Relaxed point defects in Ca3Ti2O7 (Cmc21)

Each is one defect in a periodic cell, named by the atoms that it adds and removes. Nearby atoms may have rearranged, and its site needn't be the most stable one. Unless it was free, the lattice is the bulk crystal's, which may come from another functional.

Ca in place of one Ti atom (Ca25O56Ti15, charge -2), loosely relaxed in r2SCAN:
96
Lattice="0 0 10.9018 9.6924 2.7029 5.4509 0 10.8114 5.4509" pbc="T T T"
Ca 0.022 4.18 2.665
Ca 1.984 1.348 2.924
O 1.639 5.172 4.087
O 2.37 2.572 4.675
Ca 0.016 6.674 5.408
Ca 0 1.318 5.463
O 5.859 1.724 5.565
Ti 1.96 4.038 5.694
O 3.866 4.519 5.688
Ti 1.902 9.45 5.65
O 0.001 3.665 5.763
Ca 3.678 1.243 5.936
Ca 6.069 4.032 5.908
Ca 3.638 6.791 5.881
O 1.507 10.968 6.588
O 8.086 2.906 6.812
O 1.611 5.668 6.823
O 7.458 5.619 7.199
O 2.125 8.36 7.234
O 2.145 2.943 7.292
O 4.108 11.548 8.105
Ca 0.012 4.075 8.159
O 5.833 3.722 8.275
O 3.815 6.512 8.279
O 5.877 8.974 8.26
Ti 1.933 1.347 8.412
Ti 7.803 4.08 8.412
Ti 1.894 6.76 8.398
Ti 7.719 9.448 8.397
Ca 3.636 4.175 8.508
O 9.539 4.627 8.576
Ca 6.041 6.723 8.647
Ca 3.675 9.422 8.617
O 8.083 2.489 9.534
O 1.591 5.207 9.474
O 8.06 7.871 9.534
O 1.507 10.405 9.59
O 7.454 10.596 9.924
O 2.171 2.46 9.969
O 7.416 5.196 9.994
O 2.127 7.837 10.01
O 3.859 4.533 10.817
Ca 0.012 6.707 10.875
O 5.854 1.702 10.962
O 3.826 9.741 11.045
Ti 2.005 4.062 11.112
Ti 7.767 6.74 11.121
O 5.863 7.136 11.057
Ti 1.883 9.444 11.1
O 9.642 11.693 11.119
Ti 7.766 12.158 11.115
O 0.014 3.668 11.202
Ca 3.651 1.23 11.335
Ca 6.001 3.989 11.312
Ca 3.639 6.766 11.337
Ca 6.061 9.415 11.339
O 1.629 5.656 12.217
O 1.636 11.038 12.234
O 8.032 2.905 12.259
O 8.068 8.328 12.253
O 2.4 3.119 12.609
O 7.53 5.624 12.689
O 2.136 8.303 12.732
O 7.497 11.032 12.671
Ca 9.682 12.181 13.54
O 5.856 3.742 13.732
O 3.845 6.424 13.732
O 5.859 9.114 13.718
O 3.843 11.803 13.732
Ti 7.759 4.068 13.837
Ti 1.925 6.765 13.836
Ti 7.767 9.465 13.847
O 9.687 4.438 13.9
O 9.659 9.893 13.931
Ca 6.064 6.816 14.028
Ca 3.629 9.487 14.008
Ca 6.059 12.248 14.037
Ca 3.673 4.153 14.158
O 1.629 10.551 14.888
O 8.076 2.51 14.989
O 8.073 7.903 14.961
O 7.53 5.191 15.401
O 2.12 7.842 15.399
O 7.497 10.599 15.402
Ca 9.668 4.053 16.279
O 5.872 7.129 16.398
O 3.818 9.719 16.377
Ti 7.771 6.756 16.58
Ti 7.763 12.142 16.571
Ca 6.038 9.424 16.778
O 9.641 11.719 16.752
O 8.072 8.314 17.684
O 7.46 10.986 18.123
Ca 9.686 12.135 19.098
O 9.66 9.787 19.372
Ca 6.089 12.235 19.485

Ca in place of one Ti atom (Ca25O56Ti15, charge -1, atomic moments summing to 0.8 μB), loosely relaxed in r2SCAN:
96
Lattice="0 0 10.9018 9.6924 2.7029 5.4509 0 10.8114 5.4509" pbc="T T T"
Ca -0.001 4.188 2.691
Ca 1.95 1.353 2.917
O 1.643 5.177 4.085
O 2.444 2.573 4.638
Ca 0.025 6.681 5.423
O 5.853 1.721 5.551
O 0.008 3.66 5.743
Ti 1.975 4.028 5.678
O 3.866 4.542 5.704
Ti 1.886 9.451 5.654
Ca 6.066 4.034 5.884
Ca 3.638 6.81 5.898
Ca 3.673 1.239 5.967
O 1.516 10.98 6.582
O 8.086 2.911 6.818
O 1.617 5.64 6.827
O 7.464 5.613 7.206
O 2.089 8.35 7.236
O 2.154 2.931 7.272
O 4.102 11.48 8.06
Ca 0.014 4.07 8.155
O 5.847 3.715 8.271
O 3.813 6.557 8.293
O 5.844 9.051 8.264
Ti 1.92 1.345 8.397
Ti 7.777 4.076 8.409
Ti 1.872 6.744 8.398
Ti 7.746 9.47 8.398
Ca 3.638 4.198 8.49
O 9.561 4.628 8.59
Ca 6.055 6.757 8.634
Ca 3.621 9.305 8.665
O 8.071 2.487 9.535
O 1.583 5.2 9.482
O 8.043 7.897 9.536
O 1.534 10.406 9.574
O 2.141 2.472 9.944
O 7.459 10.616 9.923
O 7.432 5.197 9.98
O 2.114 7.833 10.014
O 3.859 4.543 10.789
Ca 9.68 4.016 10.918
Ca 0.015 6.705 10.89
O 5.845 1.695 10.979
O 5.866 7.125 11.042
Ti 2.016 4.058 11.114
Ti 7.773 6.751 11.124
Ti 1.874 9.447 11.108
O 3.824 9.725 11.057
O 9.636 11.703 11.119
Ti 7.763 12.16 11.126
Ca 3.628 1.232 11.216
O 0.02 3.664 11.24
Ca 5.997 3.999 11.307
Ca 3.645 6.764 11.335
Ca 6.067 9.411 11.329
O 1.641 5.628 12.237
O 1.631 11.036 12.235
O 8.02 2.903 12.263
O 8.073 8.32 12.256
O 2.517 3.056 12.564
O 7.526 5.624 12.682
O 2.122 8.306 12.725
O 7.498 11.03 12.674
Ca 9.677 12.182 13.555
O 5.851 3.737 13.741
O 3.847 6.445 13.736
O 5.861 9.113 13.721
Ca 0.001 9.444 13.651
Ti 7.76 4.076 13.832
Ti 1.936 6.77 13.84
O 3.837 11.797 13.76
O 9.681 4.432 13.888
Ti 7.762 9.465 13.855
O 9.655 9.886 13.937
Ca 6.071 6.816 14.043
Ca 3.625 9.474 14.014
Ca 6.056 12.232 14.048
Ca 3.674 4.179 14.158
O 1.633 10.56 14.899
O 8.062 2.513 14.986
O 8.08 7.901 14.975
O 7.539 5.198 15.397
O 2.117 7.843 15.4
O 7.492 10.599 15.403
Ca 9.653 4.056 16.278
O 5.874 7.12 16.421
O 3.813 9.708 16.402
Ti 7.779 6.755 16.579
Ti 7.762 12.148 16.567
O 9.639 11.728 16.744
Ca 6.039 9.418 16.778
O 8.056 8.315 17.7
O 7.473 11 18.128
O 9.656 9.792 19.371
Ca 6.132 12.253 19.492

Ti in place of one O atom (Ca24O55Ti17, charge +2, atomic moments summing to 1.8 μB), loosely relaxed in r2SCAN:
96
Lattice="0 0 10.9018 9.6924 2.7029 5.4509 0 10.8114 5.4509" pbc="T T T"
Ti 2.033 1.3 3.126
O 1.714 5.259 4.15
O 2.116 2.432 4.591
O 3.841 4.359 5.519
Ca 0.002 6.749 5.535
O 5.923 1.776 5.64
Ca 0.001 1.399 5.7
O -0.001 3.754 5.74
Ti 1.95 4.085 5.696
O 0.007 9.124 5.656
Ti 1.939 9.453 5.678
Ca 3.722 1.34 5.893
Ca 6.071 4.06 5.855
Ca 3.628 6.67 5.89
O 8.3 3.093 6.75
O 1.406 11.202 6.742
O 1.68 5.603 6.857
Ti 9.686 4.584 7.062
O 2.215 2.932 7.231
O 2.101 8.344 7.241
O 7.901 5.636 7.385
O 0.006 1.683 8.205
O 5.83 3.788 8.212
O 5.867 9.118 8.225
Ca 0.004 9.444 8.173
O 3.858 11.867 8.185
Ti 2.03 1.373 8.328
O 3.835 6.444 8.339
Ti 1.927 6.77 8.434
Ca 9.686 7.163 8.35
Ti 7.724 9.512 8.416
Ca 6.092 6.81 8.508
O 0 7.086 8.477
Ti 7.669 4.015 8.583
Ca 3.61 4.111 8.621
Ca 3.67 9.451 8.566
O 8.071 2.435 9.477
O 1.635 10.536 9.475
O 1.648 5.191 9.602
O 7.956 7.958 9.604
O 2.149 2.459 9.907
O 2.151 7.894 9.968
O 7.467 10.644 9.963
O 7.596 5.129 10.056
Ca 0.006 0.923 10.272
O 5.848 1.689 10.947
O 5.831 7.017 10.984
O 3.865 9.809 10.955
Ti 1.845 4.035 11.147
Ti 1.965 9.469 11.12
Ti 7.766 12.159 11.126
O 3.749 4.228 11.186
Ti 7.741 6.782 11.151
O 0.004 9.135 11.205
Ca 3.625 1.329 11.289
Ca 3.604 6.651 11.279
Ca 6.059 9.358 11.307
Ca 5.993 4.015 11.351
O 7.949 2.922 12.201
O 1.745 11.032 12.194
O 1.582 5.592 12.295
O 8.015 8.304 12.303
O 7.489 5.635 12.691
O 2.148 8.323 12.673
O 7.593 11.042 12.686
O 1.775 2.927 12.838
Ca 0.007 9.406 13.571
O 5.8 3.721 13.715
O 3.84 6.431 13.7
Ca 9.686 6.762 13.667
O 3.885 11.816 13.7
Ti 7.657 4.079 13.793
O 5.859 9.13 13.788
Ti 1.974 6.806 13.868
Ti 7.759 9.467 13.88
Ca 3.57 4.115 13.963
Ca 3.633 9.509 14.025
Ca 6.063 12.171 14.03
Ca 6.059 6.795 14.071
O 8.014 2.451 14.867
O 1.699 10.561 14.877
O 8.033 7.888 15.048
O 7.538 5.164 15.362
O 2.22 7.937 15.418
O 7.546 10.592 15.418
Ca 9.691 9.511 16.378
O 9.682 6.149 16.52
Ti 7.823 6.754 16.595
O 5.908 6.932 16.643
O 3.811 9.836 16.551
Ti 7.742 12.17 16.575
Ca 6.069 9.382 16.743
O 8.111 8.299 17.737
O 7.548 11.026 18.125
O 9.69 9.776 19.436
Ca 6.068 12.222 19.47

Ti in place of one O atom (Ca24O55Ti17, charge +4), loosely relaxed in r2SCAN:
96
Lattice="0 0 10.9018 9.6924 2.7029 5.4509 0 10.8114 5.4509" pbc="T T T"
Ti 1.713 1.376 2.723
O 1.692 5.175 4.096
O 2.402 2.43 4.669
O 5.693 1.61 5.318
Ca 6.19 4.109 5.556
Ti 1.845 9.417 5.562
Ti 1.827 4.088 5.674
O 3.87 4.405 5.722
Ca 3.532 6.703 5.793
Ca 4.125 2.302 6.697
O 1.546 11.011 6.726
O 7.989 2.883 6.75
O 1.594 5.615 6.807
O 7.529 5.614 7.08
O 1.944 8.292 7.104
O 2.109 3.07 7.381
O 5.91 9.062 8.03
O 0.017 1.526 8.079
O 5.755 3.628 8.051
Ca 3.682 9.266 8.193
Ti 1.876 1.415 8.348
Ti 7.637 4.055 8.317
O 3.766 6.706 8.316
Ca 9.662 6.88 8.254
Ti 7.739 9.454 8.326
O 3.805 11.728 8.269
Ti 1.743 6.831 8.357
Ca 3.601 4.465 8.459
O 9.609 4.5 8.493
Ca 6.06 6.824 8.531
O 3.815 1.244 8.721
O 7.964 2.555 9.517
O 1.531 5.216 9.525
O 7.986 7.913 9.511
O 1.568 10.638 9.465
O 7.342 5.231 9.839
O 7.493 10.602 9.838
O 1.923 7.917 9.922
O 1.671 2.533 10.047
Ti 3.231 11.492 10.116
O 3.888 9.695 10.528
O 3.819 4.403 10.82
Ca 9.645 9.459 10.868
Ca 9.643 3.957 10.955
Ti 2.051 4.122 11.039
O 9.583 11.832 11.009
Ca 3.537 1.285 11.116
O 9.677 6.335 11.097
Ti 7.69 6.761 11.06
O 5.816 7.125 11.061
Ti 1.893 9.455 11.057
Ti 7.63 12.145 11.057
Ca 3.583 6.821 11.155
Ca 6.023 9.466 11.237
Ca 6.006 4.021 11.286
O 0.013 9.403 11.34
O 2.294 11.217 12.097
O 7.827 2.949 12.243
O 1.497 5.54 12.181
O 7.997 8.318 12.226
O 2.104 2.99 12.649
O 7.529 5.634 12.608
O 2.22 8.314 12.581
O 7.423 11.044 12.595
Ca 9.587 12.214 13.513
O 3.773 6.327 13.568
Ca 9.635 6.704 13.611
Ti 7.757 4.09 13.757
Ti 1.945 6.758 13.753
Ca 5.948 6.865 13.767
O 5.796 9.234 13.764
Ti 7.722 9.453 13.777
O 9.588 9.887 13.82
O 5.853 3.917 13.897
Ca 3.549 9.638 13.981
Ca 3.604 4.072 14.133
Ca 6.089 12.136 14.2
O 1.593 10.614 14.889
O 7.952 2.564 14.956
O 8.027 7.945 14.951
O 7.958 5.308 15.348
O 2.129 7.91 15.285
O 7.602 10.677 15.366
Ca 9.615 3.803 16.214
O 5.779 7.045 16.273
Ca 9.636 9.552 16.368
Ti 7.553 6.828 16.474
O 3.752 9.741 16.509
Ca 6.021 9.502 16.607
Ti 7.755 12.184 16.579
O 5.815 12.431 16.569
O 8.144 8.204 17.617
O 7.62 10.987 18.063
Ca 9.594 12.081 19.222
O 9.69 9.738 19.302
Ca 6.053 12.261 19.28

Ti in place of one O atom (Ca24O55Ti17, charge +6), loosely relaxed in r2SCAN:
96
Lattice="0 0 10.9018 9.6924 2.7029 5.4509 0 10.8114 5.4509" pbc="T T T"
Ti 1.795 1.36 2.868
O 0.109 1.746 3.238
O 1.764 5.088 4.045
O 2.902 2.471 4.174
Ti 4.566 3.144 4.521
O 5.587 1.933 5.402
O 4.109 4.497 5.609
O 0.085 3.598 5.729
Ti 1.841 4.04 5.652
Ti 1.992 9.419 5.652
Ca 3.642 6.763 5.851
Ca 6.338 4.312 6.162
O 1.732 5.479 6.806
O 8.04 2.881 6.901
O 1.709 10.941 6.926
O 2.356 2.727 6.971
O 2.082 8.26 7.174
O 7.705 5.624 7.339
Ca 9.628 6.854 8.196
O 5.854 9.257 8.247
Ti 1.978 1.33 8.347
O 3.791 6.585 8.336
Ca 0.003 9.447 8.285
O 5.868 3.833 8.43
Ti 1.837 6.767 8.372
Ti 7.769 9.441 8.442
Ti 7.755 4.084 8.532
Ca 3.589 4.205 8.471
Ca 6.064 6.848 8.485
Ca 3.624 9.2 8.613
O 1.559 5.228 9.509
O 7.984 2.521 9.589
O 7.987 7.909 9.596
O 2.056 10.739 9.594
O 2.144 2.61 9.733
O 2.004 7.908 9.897
O 7.436 10.722 9.893
O 7.631 5.141 10.059
Ca 0.019 1.285 10.926
O 5.858 7.019 10.924
Ca 3.555 1.248 10.96
Ti 1.839 4.065 10.971
O 3.767 4.443 11.015
Ca 9.683 9.436 11.037
Ca 9.563 3.935 11.122
Ti 7.657 6.733 11.136
Ti 1.849 9.396 11.116
Ti 7.878 12.166 11.132
O 0.012 3.613 11.166
Ca 5.999 3.968 11.226
Ca 3.617 6.819 11.208
O 3.834 9.456 11.192
O 9.643 11.807 11.215
Ca 6.094 9.34 11.256
Ca 3.547 11.709 11.407
O 1.595 5.538 12.29
O 8.043 8.213 12.297
O 1.592 10.904 12.341
O 7.862 2.82 12.384
O 2.225 2.69 12.483
O 1.874 8.254 12.641
O 7.354 10.988 12.576
O 7.374 5.528 12.69
Ca 3.39 4.422 13.321
O 3.781 6.652 13.667
Ca 9.602 6.845 13.658
Ca 0.038 9.445 13.718
O 9.664 4.459 13.781
Ti 1.836 6.777 13.849
O 5.864 9.046 13.758
Ti 7.674 9.467 13.82
O 9.641 9.8 13.756
O 3.824 11.699 13.822
O 5.48 3.577 13.894
Ti 7.882 4.119 13.871
Ca 3.633 9.313 13.911
Ca 6.058 12.239 14.022
Ca 6.024 6.771 14.122
O 8.03 2.547 15.034
O 8.036 7.956 15.061
O 1.611 10.707 15.1
O 7.52 10.637 15.329
O 7.537 5.223 15.386
O 2.101 7.912 15.399
Ca 9.641 9.511 16.384
O 9.676 11.966 16.398
O 3.829 9.708 16.46
Ti 7.727 12.125 16.535
Ti 7.824 6.83 16.584
O 5.914 7.007 16.634
O 5.81 12.37 16.585
Ca 6.074 9.402 16.724
O 8.103 8.286 17.776
O 7.782 10.918 18.031
Ca 6.367 12.167 19.244
O 9.663 9.761 19.559

Ti in place of one O atom (Ca24O55Ti17, charge +3, atomic moments summing to 1 μB), relaxed in r2SCAN:
96
Lattice="0 0 10.9018 9.6924 2.7029 5.4509 0 10.8114 5.4509" pbc="T T T"
O 1.405 0.392 1.309
Ti 2.044 1.306 3.124
O 1.723 5.264 4.152
O 2.098 2.431 4.59
O 3.84 4.344 5.52
Ca 0.005 6.751 5.54
O 0.005 9.144 5.646
Ca 0 1.403 5.716
O 5.927 1.771 5.654
O 0 3.764 5.736
Ti 1.952 4.082 5.697
Ti 1.942 9.444 5.665
Ca 6.072 4.057 5.84
Ca 3.72 1.342 5.885
Ca 3.633 6.662 5.885
O 8.31 3.101 6.782
O 1.685 5.606 6.859
Ti 9.689 4.562 7.061
O 2.206 2.933 7.234
O 2.092 8.351 7.241
O 7.912 5.639 7.393
O 0.003 1.668 8.198
O 5.835 3.783 8.212
O 5.87 9.122 8.219
Ca 0.002 9.43 8.174
O 3.849 11.869 8.182
Ti 2.031 1.376 8.327
O 3.833 6.455 8.336
Ti 1.926 6.771 8.433
Ca 9.684 7.177 8.36
Ti 7.724 9.511 8.405
Ca 6.093 6.81 8.506
O 0.002 7.074 8.477
Ti 7.65 4.021 8.585
Ca 3.61 4.121 8.615
Ca 3.671 9.445 8.559
O 8.068 2.445 9.482
O 1.636 10.545 9.474
O 1.651 5.19 9.608
O 7.946 7.962 9.603
O 2.14 2.463 9.91
O 2.144 7.889 9.968
O 7.466 10.639 9.966
O 7.613 5.128 10.055
Ca 0.009 0.941 10.266
Ca 0.002 6.817 10.929
O 5.853 1.676 10.95
O 5.837 7.004 10.985
O 3.859 9.802 10.955
Ti 1.844 4.03 11.142
Ti 1.962 9.477 11.113
Ti 7.763 12.141 11.11
O 3.742 4.212 11.192
Ti 7.744 6.782 11.152
O 0.004 9.146 11.199
Ca 3.625 1.327 11.271
Ca 5.99 4.016 11.346
Ca 3.609 6.647 11.269
Ca 6.053 9.347 11.307
O 7.938 2.915 12.213
O 1.752 11.028 12.203
O 1.584 5.589 12.295
O 8.013 8.308 12.302
O 7.498 5.638 12.694
O 2.136 8.321 12.677
O 7.606 11.051 12.688
O 1.752 2.935 12.852
Ca 0.007 9.4 13.567
O 5.798 3.734 13.717
O 3.835 6.437 13.697
Ca 9.69 6.758 13.668
O 3.884 11.825 13.702
Ti 7.654 4.084 13.794
O 5.866 9.143 13.787
Ti 1.974 6.807 13.86
Ti 7.765 9.466 13.881
Ca 3.565 4.117 13.956
Ca 3.639 9.507 14.011
Ca 6.065 12.161 14.026
Ca 6.054 6.805 14.064
O 8.004 2.457 14.892
O 1.708 10.564 14.894
O 8.034 7.886 15.05
O 7.545 5.17 15.365
O 2.214 7.932 15.422
O 7.556 10.586 15.418
O 9.682 6.139 16.531
Ti 7.824 6.749 16.593
O 5.916 6.926 16.642
O 3.807 9.831 16.556
Ti 7.748 12.178 16.57
Ca 6.064 9.383 16.733
O 8.109 8.297 17.733
O 7.559 11.024 18.131
O 9.688 9.767 19.44
Ca 6.065 12.23 19.454

Ti in place of one O atom (Ca24O55Ti17, charge +5, atomic moments summing to 0.9 μB), loosely relaxed in r2SCAN:
96
Lattice="0 0 10.9018 9.6924 2.7029 5.4509 0 10.8114 5.4509" pbc="T T T"
Ti 1.706 1.393 2.77
O 1.695 5.18 4.079
O 2.359 2.388 4.587
Ca 0.025 1.238 5.501
Ca 6.185 4.123 5.5
Ti 1.86 9.413 5.561
Ti 1.849 4.043 5.658
O 3.857 4.392 5.685
Ca 3.536 6.698 5.794
O 7.907 2.869 6.736
Ca 4.15 2.354 6.751
O 1.605 5.609 6.798
O 1.557 11.034 6.758
O 7.567 5.601 7.078
O 1.933 8.306 7.102
O 2.09 3.056 7.357
O 5.894 9.104 8.028
O 0.022 1.491 8.08
O 5.732 3.65 8.075
Ca 3.627 9.334 8.231
Ti 7.592 4.043 8.311
O 3.749 6.696 8.301
Ti 1.74 6.822 8.348
Ca 9.627 6.838 8.297
Ti 7.731 9.448 8.318
O 3.826 11.833 8.268
Ti 1.881 1.404 8.363
O 9.621 4.432 8.486
Ca 3.569 4.459 8.502
Ca 6.043 6.845 8.514
O 3.8 1.245 8.739
O 7.949 2.553 9.503
O 1.534 5.247 9.532
O 7.965 7.937 9.518
O 1.722 10.686 9.476
O 7.358 5.243 9.813
O 7.508 10.623 9.814
O 1.943 7.964 9.912
O 1.644 2.555 10.031
Ti 3.582 11.514 10.173
O 3.919 9.7 10.606
O 5.528 12.283 10.693
O 3.795 4.376 10.863
Ca 9.648 9.453 10.88
O 9.689 6.335 11.047
O 9.566 11.856 11.035
Ti 7.649 12.114 11.042
Ca 3.528 1.303 11.138
Ti 2.023 4.122 11.067
Ti 7.7 6.746 11.057
O 5.818 7.076 11.062
Ti 1.883 9.465 11.095
Ca 3.566 6.828 11.161
Ca 6.071 9.427 11.212
Ca 6.015 4.043 11.271
O 0.038 9.451 11.295
O 2.282 11.184 12.11
O 7.819 2.929 12.248
O 1.48 5.561 12.181
O 8.008 8.301 12.233
O 7.559 5.631 12.6
O 2.195 8.333 12.583
O 7.39 11.025 12.567
O 2.034 2.983 12.657
Ca 9.602 12.233 13.548
O 3.752 6.347 13.566
Ca 9.639 6.698 13.615
Ti 7.766 4.096 13.754
Ti 1.918 6.723 13.771
Ca 5.948 6.837 13.769
O 5.808 9.209 13.788
Ti 7.719 9.438 13.79
O 9.592 9.902 13.82
O 5.858 3.968 13.872
Ca 3.559 9.626 13.959
Ca 3.607 4.042 14.096
Ca 6.082 12.115 14.192
O 1.586 10.614 14.914
O 7.898 2.568 14.969
O 8.057 7.95 14.967
O 7.97 5.308 15.335
O 2.111 7.915 15.295
O 7.598 10.681 15.351
Ca 9.598 3.801 16.248
O 5.794 7.011 16.282
Ca 9.617 9.574 16.384
Ti 7.571 6.825 16.477
O 3.741 9.75 16.504
Ca 6.013 9.481 16.599
Ti 7.721 12.199 16.563
O 5.818 12.426 16.565
O 8.132 8.203 17.633
O 7.652 10.988 18.026
Ca 9.583 12.095 19.217
Ca 6.076 12.282 19.236
O 9.686 9.757 19.303

Ti in place of one Ca atom (Ca23O56Ti17, charge +2), loosely relaxed in r2SCAN:
96
Lattice="0 0 10.9018 9.6924 2.7029 5.4509 0 10.8114 5.4509" pbc="T T T"
Ca 0 4.102 2.73
Ti 1.808 1.386 2.949
O 1.656 5.237 4.105
O 2.21 2.475 4.485
O 5.851 1.702 5.475
O 3.826 4.352 5.58
O 0.009 3.675 5.701
Ti 1.921 4.035 5.71
Ti 1.809 9.426 5.656
Ca 6.055 4.027 5.793
O 0.022 9.061 5.768
Ca 3.633 1.358 5.902
Ca 3.628 6.65 5.852
O 1.672 11.088 6.735
O 8.057 2.898 6.813
O 1.625 5.604 6.816
O 7.527 5.597 7.223
O 2.243 8.326 7.175
O 2.146 2.914 7.284
O 3.861 11.844 7.925
O 5.838 3.67 8.232
O 3.832 6.408 8.274
O 5.873 9.144 8.279
Ti 1.964 1.303 8.436
Ti 7.666 4.051 8.386
Ti 1.949 6.759 8.402
Ti 7.774 9.474 8.407
O 0.04 1.745 8.509
O 9.681 4.407 8.483
Ca 3.639 9.542 8.533
Ca 3.647 4.104 8.59
Ca 6.054 6.84 8.561
O 1.652 5.154 9.52
O 8.061 7.917 9.536
O 1.672 10.604 9.483
O 7.94 2.494 9.582
O 7.484 5.188 9.937
O 2.182 7.907 9.93
O 7.552 10.62 9.94
O 2.438 2.237 10.175
Ca 9.652 4.055 10.946
Ca 0.055 6.637 10.873
Ca 9.677 9.387 10.896
O 3.83 4.467 10.999
O 5.869 7.109 11.007
O 3.848 9.848 10.956
O 5.333 1.698 11.074
Ti 7.734 6.741 11.11
Ti 2.024 9.48 11.12
Ti 7.69 12.177 11.119
O 0.037 3.673 11.155
Ti 1.991 4.031 11.157
Ca 6.027 3.968 11.329
Ca 3.647 6.734 11.311
Ca 6.067 9.42 11.284
Ti 3.642 1.135 11.481
O 1.598 11.006 12.23
O 7.994 2.859 12.272
O 1.658 5.594 12.271
O 8.057 8.313 12.263
O 2.177 8.326 12.637
O 2.143 2.95 12.725
O 7.569 5.605 12.661
O 7.494 11.037 12.665
Ca 9.674 6.791 13.625
Ca 0.003 9.488 13.616
O 3.813 11.752 13.62
Ca 9.638 12.19 13.647
O 3.838 6.431 13.727
O 5.865 9.115 13.72
O 5.876 3.767 13.77
Ti 7.757 9.457 13.821
Ti 7.785 4.069 13.862
Ti 1.945 6.752 13.851
O 0.026 7.164 13.93
O 9.686 9.867 13.929
Ca 6.066 6.792 14.031
Ca 3.643 9.472 14.042
Ca 3.638 4.107 14.066
Ca 5.987 12.149 14.096
O 1.607 10.543 14.934
O 8.078 2.508 14.993
O 8.052 7.948 15.008
O 7.556 5.223 15.392
O 2.285 7.965 15.394
O 7.418 10.668 15.389
Ca 9.67 4.037 16.356
O 5.867 7.094 16.475
O 3.864 10.168 16.459
Ti 7.783 6.76 16.577
O 9.69 11.744 16.574
Ti 7.935 12.093 16.556
Ca 6.071 9.413 16.772
O 8.086 8.306 17.724
O 7.493 11.008 18.078
Ca 6.068 12.253 19.391
